Relaxed structures: Pm-3m ScPt(110) on P4mm PbTiO3(100)

6 cells of ScPt(110) on 6 of PbTiO3(100), with [1-12] along [001]; the film is strained by +2.8% and +2.8% in the plane and −2.4% along its normal. The learned potential PET-MAD placed the film on the substrate, for up to three pairs of terminations. DFT then relaxed up to 6 Å on each side of the interface, with the rest of the substrate held and the rest of the film rigid, and the same atoms of each slab alone.

The interface (90 O, 30 Pb, 30 Pt, 30 Sc and 30 Ti atoms), relaxed in r2SCAN+rVV10:
210
Lattice="0 8.2659 0 -11.686 0 0 0 0 43.2" pbc="T T F"
O -9.741 2.581 7.176
O -5.845 2.581 7.176
O -1.95 2.581 7.176
Pb -11.676 3.959 7.188
Pb -7.781 3.959 7.188
Pb -3.886 3.959 7.188
O -9.741 6.714 7.176
O -5.845 6.714 7.176
O -1.95 6.714 7.176
Pb -11.676 8.092 7.188
Pb -7.781 8.092 7.188
Pb -3.886 8.092 7.188
O -9.745 0.439 9.037
O -5.849 0.439 9.037
O -1.954 0.439 9.037
Ti -9.734 2.214 9.024
Ti -5.839 2.214 9.024
Ti -1.944 2.214 9.024
O -9.745 4.572 9.037
O -5.849 4.572 9.037
O -1.954 4.572 9.037
Ti -9.734 6.347 9.024
Ti -5.839 6.347 9.024
Ti -1.944 6.347 9.024
O -7.793 2.579 9.056
O -3.898 2.579 9.056
O -0.002 2.579 9.056
O -7.793 6.712 9.056
O -3.898 6.712 9.056
O -0.002 6.712 9.056
O -9.742 2.558 11.028
O -5.847 2.558 11.028
O -1.951 2.558 11.028
O -9.742 6.691 11.028
O -5.847 6.691 11.028
O -1.951 6.691 11.028
Pb -11.678 4.118 11.052
Pb -7.783 4.118 11.052
Pb -3.887 4.118 11.052
Pb -11.678 8.251 11.052
Pb -7.783 8.251 11.052
Pb -3.887 8.251 11.052
O -9.738 0.443 12.962
O -5.843 0.443 12.962
O -1.948 0.443 12.962
Ti -9.738 2.231 12.962
Ti -5.843 2.231 12.962
Ti -1.948 2.231 12.962
O -7.791 2.542 12.962
O -3.895 2.542 12.962
O 0 2.542 12.962
O -9.738 4.576 12.962
O -5.843 4.576 12.962
O -1.948 4.576 12.962
Ti -9.738 6.364 12.962
Ti -5.843 6.364 12.962
Ti -1.948 6.364 12.962
O -7.791 6.676 12.962
O -3.895 6.676 12.962
O 0 6.676 12.962
Pb -7.791 0.016 14.91
Pb -3.895 0.016 14.91
Pb 0 0.016 14.91
O -9.738 2.542 14.91
O -5.843 2.542 14.91
O -1.948 2.542 14.91
Pb -7.791 4.149 14.91
Pb -3.895 4.149 14.91
Pb 0 4.149 14.91
O -9.738 6.676 14.91
O -5.843 6.676 14.91
O -1.948 6.676 14.91
O -9.738 0.443 16.858
O -5.843 0.443 16.858
O -1.948 0.443 16.858
Ti -9.738 2.231 16.858
Ti -5.843 2.231 16.858
Ti -1.948 2.231 16.858
O -7.791 2.542 16.858
O -3.895 2.542 16.858
O 0 2.542 16.858
O -9.738 4.576 16.858
O -5.843 4.576 16.858
O -1.948 4.576 16.858
Ti -9.738 6.364 16.858
Ti -5.843 6.364 16.858
Ti -1.948 6.364 16.858
O -7.791 6.676 16.858
O -3.895 6.676 16.858
O 0 6.676 16.858
Pb -7.791 0.016 18.805
Pb -3.895 0.016 18.805
Pb 0 0.016 18.805
O -9.738 2.542 18.805
O -5.843 2.542 18.805
O -1.948 2.542 18.805
Pb -7.791 4.149 18.805
Pb -3.895 4.149 18.805
Pb 0 4.149 18.805
O -9.738 6.676 18.805
O -5.843 6.676 18.805
O -1.948 6.676 18.805
O -9.744 0.471 20.649
Ti -9.705 2.268 20.737
Ti -1.958 2.268 20.737
O -5.809 4.578 20.727
Ti -1.936 6.361 20.715
O -7.758 6.679 20.72
O -3.892 6.723 20.743
O -5.822 0.507 20.847
O -1.984 0.475 20.787
Ti -5.858 2.311 20.755
O -7.792 2.537 20.823
O -3.882 2.585 20.8
O -0.038 2.567 20.78
O -1.973 4.569 20.792
Ti -9.727 6.336 20.774
Ti -5.802 6.361 20.754
O -0.009 6.657 20.765
O -9.767 4.533 20.867
Pb -7.826 0.047 22.522
Pb -3.812 0.14 22.527
Pb -11.476 0.092 22.611
Pb -0.069 4.185 22.606
O -9.666 6.825 22.588
O -9.909 2.169 22.73
O -5.741 2.69 22.738
O -5.84 6.598 22.729
O -2.004 6.66 22.659
Pb -3.827 4.109 22.826
Pb -7.551 4.537 22.838
O -2.057 2.549 22.89
O -9.777 4.47 24.119
O -6.018 0.317 24.349
O -7.78 2.671 24.401
Ti -5.987 2.075 24.536
Ti -9.618 2.611 24.488
Ti -1.736 6.527 24.485
O -11.581 6.825 24.514
Ti -5.515 6.745 24.743
O -3.712 6.765 24.837
O -2.041 0.348 24.854
Ti -1.853 2.153 24.852
O -0.015 2.418 24.894
O -4.202 2.534 25.027
O -1.729 4.757 24.972
O -6.272 5.074 24.953
Ti -10.03 5.971 25.143
O -8.406 6.729 25.471
O -9.594 1.218 25.753
Sc -3.031 7.93 26.706
Sc -7.15 5.239 26.774
Sc -11.065 2.028 26.927
Sc -8.651 8.152 26.912
Sc -4.581 2.649 27.035
Sc -1.338 4.813 26.974
Pt -7.175 2.357 27.13
Pt -5.754 7.852 27.229
Pt -10.304 4.705 27.276
Pt -0.233 7.456 27.251
Pt -4.05 5.306 27.434
Pt -2.024 2.2 27.508
Sc -8.828 3.637 29.219
Pt -9.704 0.932 29.346
Sc -6.778 1.045 29.331
Pt -6.029 3.882 29.315
Sc -10.737 6.411 29.285
Pt -7.893 6.525 29.292
Pt -2.077 6.454 29.35
Sc -0.955 0.758 29.383
Pt -3.888 0.972 29.395
Pt -0.128 3.557 29.428
Sc -3.02 3.792 29.44
Sc -5.006 6.537 29.382
Sc -10.759 2.324 31.57
Pt -7.837 2.324 31.57
Sc -4.916 2.324 31.57
Pt -1.994 2.324 31.57
Pt -9.785 5.079 31.57
Sc -6.863 5.079 31.57
Pt -3.942 5.079 31.57
Sc -1.02 5.079 31.57
Sc -8.811 7.834 31.57
Pt -5.89 7.834 31.57
Sc -2.968 7.834 31.57
Pt -0.047 7.834 31.57
Pt -9.801 0.938 33.839
Sc -6.871 0.942 33.809
Pt -3.958 0.938 33.839
Sc -1.028 0.942 33.809
Sc -8.819 3.697 33.809
Pt -5.906 3.693 33.839
Sc -2.976 3.697 33.809
Pt -0.063 3.693 33.839
Pt -7.853 6.448 33.839
Pt -2.01 6.448 33.839
Sc -10.766 6.452 33.809
Sc -4.923 6.452 33.809
Pt -7.853 2.317 35.843
Pt -2.01 2.317 35.843
Pt -9.8 5.072 35.843
Pt -3.958 5.072 35.843
Pt -5.905 7.827 35.843
Pt -0.062 7.827 35.843
Sc -10.768 2.318 36.056
Sc -4.925 2.318 36.056
Sc -6.873 5.073 36.056
Sc -1.03 5.073 36.056
Sc -8.82 7.828 36.056
Sc -2.977 7.828 36.056

The strained slab of Pm-3m ScPt(110) alone (30 Pt and 30 Sc atoms), relaxed in r2SCAN+rVV10:
60
Lattice="0 8.2659 0 -11.686 0 0 0 0 22.4" pbc="T T F"
Sc -10.759 2.359 6.714
Sc -4.916 2.359 6.714
Sc -6.864 5.114 6.714
Sc -1.021 5.114 6.714
Sc -8.812 7.869 6.714
Sc -2.969 7.869 6.714
Pt -7.842 2.36 6.927
Pt -1.999 2.36 6.927
Pt -9.79 5.115 6.927
Pt -3.947 5.115 6.927
Pt -5.894 7.871 6.927
Pt -0.051 7.871 6.927
Pt -9.786 0.982 8.929
Pt -3.943 0.982 8.929
Pt -5.891 3.737 8.929
Pt -0.048 3.737 8.929
Pt -7.839 6.493 8.929
Pt -1.996 6.493 8.929
Sc -6.864 0.982 8.962
Sc -1.021 0.982 8.962
Sc -8.812 3.737 8.962
Sc -2.969 3.737 8.962
Sc -10.76 6.492 8.962
Sc -4.917 6.492 8.962
Sc -10.758 2.359 11.2
Pt -7.837 2.359 11.2
Sc -4.915 2.359 11.2
Pt -1.994 2.359 11.2
Pt -9.785 5.114 11.2
Sc -6.863 5.114 11.2
Pt -3.942 5.114 11.2
Sc -1.02 5.114 11.2
Sc -8.811 7.87 11.2
Pt -5.889 7.87 11.2
Sc -2.968 7.87 11.2
Pt -0.046 7.87 11.2
Sc -6.871 0.977 13.439
Sc -1.028 0.977 13.439
Sc -8.818 3.732 13.439
Sc -2.975 3.732 13.439
Sc -10.766 6.488 13.439
Sc -4.923 6.488 13.439
Pt -9.801 0.973 13.469
Pt -3.958 0.973 13.469
Pt -5.905 3.728 13.469
Pt -0.062 3.728 13.469
Pt -7.853 6.484 13.469
Pt -2.01 6.484 13.469
Pt -7.852 2.352 15.473
Pt -2.01 2.352 15.473
Pt -9.8 5.107 15.473
Pt -3.957 5.107 15.473
Pt -5.905 7.863 15.473
Pt -0.062 7.863 15.473
Sc -10.768 2.353 15.686
Sc -4.925 2.353 15.686
Sc -6.872 5.108 15.686
Sc -1.03 5.108 15.686
Sc -8.82 7.864 15.686
Sc -2.977 7.864 15.686

The interface (90 O, 30 Pb, 30 Pt, 30 Sc and 30 Ti atoms), relaxed in r2SCAN+rVV10:
210
Lattice="0 8.2659 0 -11.686 0 0 0 0 43.2" pbc="T T F"
O -11.683 2.51 7.07
O -7.788 2.51 7.07
O -3.892 2.51 7.07
O -11.683 6.643 7.07
O -7.788 6.643 7.07
O -3.892 6.643 7.07
O -9.738 0.468 7.18
O -5.842 0.468 7.18
O -1.947 0.468 7.18
O -9.738 4.601 7.18
O -5.842 4.601 7.18
O -1.947 4.601 7.18
Ti -9.741 2.236 7.259
Ti -5.845 2.236 7.259
Ti -1.95 2.236 7.259
Ti -9.741 6.369 7.259
Ti -5.845 6.369 7.259
Ti -1.95 6.369 7.259
Pb -7.791 0.076 8.923
Pb -3.896 0.076 8.923
Pb 0 0.076 8.923
Pb -7.791 4.209 8.923
Pb -3.896 4.209 8.923
Pb 0 4.209 8.923
O -9.738 2.512 9.068
O -5.843 2.512 9.068
O -1.948 2.512 9.068
O -9.738 6.645 9.068
O -5.843 6.645 9.068
O -1.948 6.645 9.068
O -9.74 0.462 11.034
O -5.844 0.462 11.034
O -1.949 0.462 11.034
O -7.79 2.549 11.031
O -3.894 2.549 11.031
O 0.001 2.549 11.031
O -9.74 4.594 11.034
O -5.844 4.594 11.034
O -1.949 4.594 11.034
O -7.79 6.682 11.031
O -3.894 6.682 11.031
O 0.001 6.682 11.031
Ti -9.745 2.227 11.054
Ti -5.849 2.227 11.054
Ti -1.954 2.227 11.054
Ti -9.745 6.36 11.054
Ti -5.849 6.36 11.054
Ti -1.954 6.36 11.054
Pb -7.791 0.016 12.967
Pb -3.895 0.016 12.967
Pb 0 0.016 12.967
O -9.738 2.542 12.967
O -5.843 2.542 12.967
O -1.948 2.542 12.967
Pb -7.791 4.149 12.967
Pb -3.895 4.149 12.967
Pb 0 4.149 12.967
O -9.738 6.676 12.967
O -5.843 6.676 12.967
O -1.948 6.676 12.967
O -9.738 0.443 14.915
O -5.843 0.443 14.915
O -1.948 0.443 14.915
Ti -9.738 2.231 14.915
Ti -5.843 2.231 14.915
Ti -1.948 2.231 14.915
O -7.791 2.542 14.915
O -3.895 2.542 14.915
O 0 2.542 14.915
O -9.738 4.576 14.915
O -5.843 4.576 14.915
O -1.948 4.576 14.915
Ti -9.738 6.364 14.915
Ti -5.843 6.364 14.915
Ti -1.948 6.364 14.915
O -7.791 6.676 14.915
O -3.895 6.676 14.915
O 0 6.676 14.915
Pb -7.791 0.016 16.863
Pb -3.895 0.016 16.863
Pb 0 0.016 16.863
O -9.738 2.542 16.863
O -5.843 2.542 16.863
O -1.948 2.542 16.863
Pb -7.791 4.149 16.863
Pb -3.895 4.149 16.863
Pb 0 4.149 16.863
O -9.738 6.676 16.863
O -5.843 6.676 16.863
O -1.948 6.676 16.863
O -9.738 0.443 18.81
O -5.843 0.443 18.81
O -1.948 0.443 18.81
Ti -9.738 2.231 18.81
Ti -5.843 2.231 18.81
Ti -1.948 2.231 18.81
O -7.791 2.542 18.81
O -3.895 2.542 18.81
O 0 2.542 18.81
O -9.738 4.576 18.81
O -5.843 4.576 18.81
O -1.948 4.576 18.81
Ti -9.738 6.364 18.81
Ti -5.843 6.364 18.81
Ti -1.948 6.364 18.81
O -7.791 6.676 18.81
O -3.895 6.676 18.81
O 0 6.676 18.81
Pb -7.794 0.05 20.701
Pb -0.023 0.037 20.749
O -5.872 2.522 20.71
Pb -7.77 4.106 20.724
Pb -3.872 4.144 20.702
O -9.725 6.7 20.731
O -5.806 6.693 20.745
O -9.77 2.538 20.777
O -1.899 2.56 20.765
Pb -0.088 4.123 20.783
O -1.961 6.67 20.787
Pb -3.869 8.256 20.758
O -3.879 2.557 22.516
O -5.844 4.538 22.529
Ti -9.772 6.267 22.61
O -11.667 6.663 22.629
O -7.772 6.666 22.632
O -2.002 0.435 22.662
O -9.625 0.542 22.705
Ti -5.798 2.264 22.711
Ti -9.838 2.361 22.725
O -7.758 2.492 22.711
O -9.711 4.495 22.709
Ti -5.886 6.301 22.656
O -5.864 0.41 22.811
Ti -1.99 2.193 22.811
O -0.034 2.47 22.781
Ti -1.841 6.441 22.799
O -3.898 6.642 22.791
O -1.936 4.648 22.853
Pb -7.93 0.208 24.279
Pb -3.746 4.336 24.394
O -9.66 6.758 24.427
O -5.676 2.686 24.523
Pb -4.158 8.176 24.549
Pb -7.658 4.02 24.585
Pb -11.654 0.429 24.737
O -2.498 2.277 24.745
O -5.839 6.29 24.689
O -9.563 2.385 24.805
O -1.865 6.954 24.806
Sc -10.067 5.891 26.049
Sc -3.357 2.098 26.613
Sc -5.66 5.649 26.584
Sc -9.606 2.376 26.783
Sc -1.85 7.111 26.805
Pb -0.497 4.279 27.013
Pt -6.545 2.167 27.309
Pt -0.87 1.568 27.354
Pt -3.265 4.699 27.37
Pt -8.1 4.86 27.362
Pt -10.446 8.017 27.372
Sc -7.668 7.962 27.441
Pt -4.594 7.968 27.393
Sc -9.653 6.144 29.322
Pt -2.833 0.708 29.436
Sc -7.709 3.329 29.419
Sc -2.006 3.349 29.43
Pt -6.649 6.284 29.441
Sc -3.865 6.256 29.413
Sc -0.018 0.613 29.534
Sc -5.703 0.833 29.472
Pt -10.589 3.451 29.469
Pt -4.84 3.529 29.471
Pt -0.876 6.123 29.48
Pt -8.849 0.713 29.566
Sc -9.723 2.043 31.659
Pt -6.801 2.043 31.659
Sc -3.88 2.043 31.659
Pt -0.958 2.043 31.659
Sc -11.67 4.799 31.659
Pt -8.749 4.799 31.659
Sc -5.827 4.799 31.659
Pt -2.906 4.799 31.659
Pt -10.697 7.554 31.659
Sc -7.775 7.554 31.659
Pt -4.854 7.554 31.659
Sc -1.932 7.554 31.659
Sc -11.678 0.662 33.898
Pt -8.765 0.658 33.928
Sc -5.835 0.662 33.898
Pt -2.922 0.658 33.928
Pt -10.713 3.413 33.928
Sc -7.783 3.417 33.898
Pt -4.87 3.413 33.928
Sc -1.94 3.417 33.898
Sc -9.73 6.172 33.898
Pt -6.817 6.168 33.928
Sc -3.887 6.172 33.898
Pt -0.974 6.168 33.928
Pt -6.817 2.037 35.932
Pt -0.974 2.037 35.932
Pt -8.764 4.792 35.932
Pt -2.921 4.792 35.932
Pt -10.712 7.547 35.932
Pt -4.869 7.547 35.932
Sc -9.732 2.038 36.145
Sc -3.889 2.038 36.145
Sc -11.68 4.793 36.145
Sc -5.837 4.793 36.145
Sc -7.784 7.548 36.145
Sc -1.941 7.548 36.145
